Relaxed point defects in TaNbC (P3m1)

Each is one defect in a periodic cell, named by the atoms that it adds and removes. Nearby atoms may have rearranged, and its site needn't be the most stable one. Unless it was free, the lattice is the bulk crystal's, which may come from another functional.

One interstitial Cu atom (C24CuNb24Ta24), relaxed in r2SCAN with the lattice free:
73
Lattice="0 0 9.9438 9.4081 5.4318 0 -9.4081 5.4318 0" pbc="T T T"
Nb -0.127 1.893 2.34
Nb 3.267 1.893 2.34
Nb 1.57 9.818 2.34
Nb -3.157 1.824 2.443
Nb -4.71 4.54 2.447
Nb 1.57 4.526 2.447
Nb 7.85 4.54 2.447
Nb -1.581 4.552 2.443
Nb 4.722 4.552 2.443
Nb -0.005 7.229 2.443
Nb 3.145 7.229 2.443
Nb -3.111 7.256 2.443
Cu 1.57 0.914 3.674
C -6.25 3.611 3.704
C -3.13 3.627 3.711
C 6.27 3.627 3.711
C -0.004 3.656 3.704
C 3.145 3.656 3.704
C -4.676 6.338 3.704
C -1.566 6.346 3.702
C 1.57 6.35 3.711
C 4.706 6.346 3.702
C 7.816 6.338 3.704
C -0.018 9.042 3.704
Ta -4.676 2.703 4.943
Ta -1.55 2.715 4.931
Ta 4.69 2.715 4.931
Ta -3.102 5.428 4.943
Ta 6.243 5.428 4.943
Ta -0.003 5.474 4.943
Ta 3.144 5.474 4.943
Ta -1.592 8.135 4.943
Ta 1.57 8.175 4.931
Ta 1.57 2.869 5.041
Ta -6.144 5.368 5.041
Ta 9.285 5.368 5.041
C 1.57 0.914 6.052
Nb -3.129 1.814 7.408
Nb 0.035 1.8 7.443
Nb 3.105 1.8 7.443
Nb -4.699 4.533 7.409
Nb -1.559 4.533 7.408
Nb 1.57 4.539 7.409
Nb 4.699 4.533 7.408
Nb 7.839 4.533 7.409
Nb -7.838 4.573 7.443
Nb -3.139 7.245 7.408
Nb 0 7.258 7.408
Nb 3.14 7.258 7.408
C -1.575 0.911 8.687
C -6.263 3.623 8.687
C -3.134 3.63 8.673
C 0 3.639 8.687
C 3.14 3.639 8.687
C 6.274 3.63 8.673
C -4.693 6.343 8.687
C -1.566 6.346 8.674
C 1.57 6.346 8.673
C 4.706 6.346 8.674
C -0.005 9.055 8.687
C 1.57 0.914 8.78
Ta -4.704 2.721 9.914
Ta -1.573 2.728 9.902
Ta 1.57 2.736 9.925
Ta 4.713 2.728 9.902
Ta -6.26 5.434 9.925
Ta -3.132 5.443 9.914
Ta -0.001 5.44 9.914
Ta 3.142 5.44 9.914
Ta 6.273 5.443 9.914
Ta 9.4 5.434 9.925
Ta 1.57 8.148 9.902
Ta -1.564 8.153 9.914
